Relaxed structures: Fm-3m ThN(100) on Pnma NiSi(001)

4 cells of ThN(100) on 3 of NiSi(001), with [001] along [100]; the film is strained by −1.0% and −3.2% in the plane and +1.8% along its normal. The learned potential PET-MAD placed the film on the substrate, for up to three pairs of terminations. DFT then relaxed up to 6 Å on each side of the interface, with the rest of the substrate held and the rest of the film rigid, and the same atoms of each slab alone.

The interface (20 N, 30 Ni, 30 Si and 20 Th atoms), relaxed in r2SCAN+rVV10:
100
Lattice="0 5.109 0 -9.9855 0 0 0 0 38.4" pbc="T T F"
Si -7.488 0.936 6.632
Si -4.159 0.936 6.632
Si -0.831 0.936 6.632
Ni -9.154 2.421 7.048
Ni -5.825 2.421 7.048
Ni -2.497 2.421 7.048
Ni -9.153 5.022 7.711
Ni -5.824 5.022 7.711
Ni -2.496 5.022 7.711
Si -7.489 3.463 8.186
Si -4.161 3.463 8.186
Si -0.832 3.463 8.186
Si -9.153 1.612 9.203
Si -5.825 1.612 9.203
Si -2.496 1.612 9.203
Ni -7.489 0.024 9.758
Ni -4.161 0.024 9.758
Ni -0.832 0.024 9.758
Ni -7.489 2.599 10.419
Ni -4.161 2.599 10.419
Ni -0.832 2.599 10.419
Si -9.153 4.193 11.016
Si -5.824 4.193 11.016
Si -2.496 4.193 11.016
Si -7.489 0.914 11.93
Si -4.161 0.914 11.93
Si -0.832 0.914 11.93
Ni -9.153 2.513 12.519
Ni -5.825 2.513 12.519
Ni -2.496 2.513 12.519
Ni -9.153 5.068 13.201
Ni -5.825 5.068 13.201
Ni -2.496 5.068 13.201
Si -7.489 3.469 13.79
Si -4.161 3.469 13.79
Si -0.832 3.469 13.79
Si -9.193 1.63 14.71
Si -2.456 1.63 14.71
Si -5.824 1.623 14.768
Ni -7.547 0.036 15.308
Ni -4.102 0.036 15.309
Ni -0.832 0.02 15.344
Ni -7.564 2.587 15.952
Ni -4.084 2.587 15.953
Ni -0.832 2.567 16.009
Si -5.824 4.177 16.441
Si -9.191 4.147 16.671
Si -2.458 4.147 16.672
Si -0.831 0.835 17.63
Si -7.578 0.969 17.556
Si -4.071 0.968 17.559
Ni -5.824 2.395 17.761
Ni -9.51 2.539 18.349
Ni -2.139 2.539 18.35
Ni -5.827 4.977 18.583
Ni -9.044 5.033 18.794
Ni -2.602 5.033 18.795
Si -7.467 3.297 18.868
Si -4.182 3.301 18.869
Si -0.83 3.948 19.738
Th -5.821 1.518 21.059
Th -0.831 1.353 21.344
N -0.828 3.847 21.622
Th -8.254 3.975 21.559
Th -3.39 3.976 21.558
N -8.156 1.441 21.88
N -3.487 1.442 21.88
N -5.822 3.904 21.905
N -0.829 1.391 23.963
N -8.31 3.961 24.096
N -3.334 3.961 24.096
Th -8.319 1.409 24.239
Th -3.324 1.409 24.239
Th -0.829 3.949 24.206
Th -5.822 3.967 24.273
N -5.822 1.412 24.353
N -8.317 1.41 26.849
Th -5.821 1.41 26.849
N -3.325 1.41 26.849
Th -0.828 1.41 26.849
Th -8.317 3.964 26.849
N -5.821 3.964 26.849
Th -3.325 3.964 26.849
N -0.828 3.964 26.849
Th -8.315 1.406 29.393
Th -3.322 1.406 29.393
Th -5.819 3.96 29.393
Th -0.826 3.96 29.393
N -5.818 1.409 29.538
N -0.826 1.409 29.538
N -8.315 3.964 29.538
N -3.322 3.964 29.538
N -8.315 1.413 31.87
N -3.322 1.413 31.87
N -5.819 3.967 31.87
N -0.826 3.967 31.87
Th -5.816 1.405 31.963
Th -0.823 1.405 31.963
Th -8.312 3.959 31.963
Th -3.319 3.959 31.963

The strained slab of Fm-3m ThN(100) alone (20 N and 20 Th atoms), relaxed in r2SCAN+rVV10:
40
Lattice="0 5.109 0 -9.9855 0 0 0 0 24" pbc="T T F"
N -8.321 1.392 6.829
N -3.327 1.392 6.827
N -5.825 3.947 6.828
N -0.831 3.947 6.829
Th -5.823 1.392 6.858
Th -0.832 1.392 6.857
Th -8.32 3.946 6.857
Th -3.328 3.946 6.859
Th -8.321 1.391 9.421
N -5.825 1.392 9.362
Th -3.328 1.391 9.421
N -0.831 1.392 9.361
N -8.321 3.947 9.36
Th -5.824 3.946 9.421
N -3.328 3.946 9.363
Th -0.832 3.946 9.421
N -8.32 1.392 12
Th -5.824 1.392 12
N -3.327 1.392 12
Th -0.831 1.392 12
Th -8.32 3.946 12
N -5.824 3.946 12
Th -3.327 3.946 12
N -0.831 3.946 12
Th -8.318 1.387 14.544
Th -3.325 1.387 14.544
Th -5.821 3.942 14.544
Th -0.829 3.942 14.544
N -5.821 1.391 14.689
N -0.829 1.391 14.689
N -8.318 3.945 14.689
N -3.325 3.945 14.689
N -8.318 1.394 17.02
N -3.325 1.394 17.02
N -5.822 3.949 17.02
N -0.829 3.949 17.02
Th -5.818 1.387 17.113
Th -0.826 1.387 17.113
Th -8.315 3.941 17.113
Th -3.322 3.941 17.113
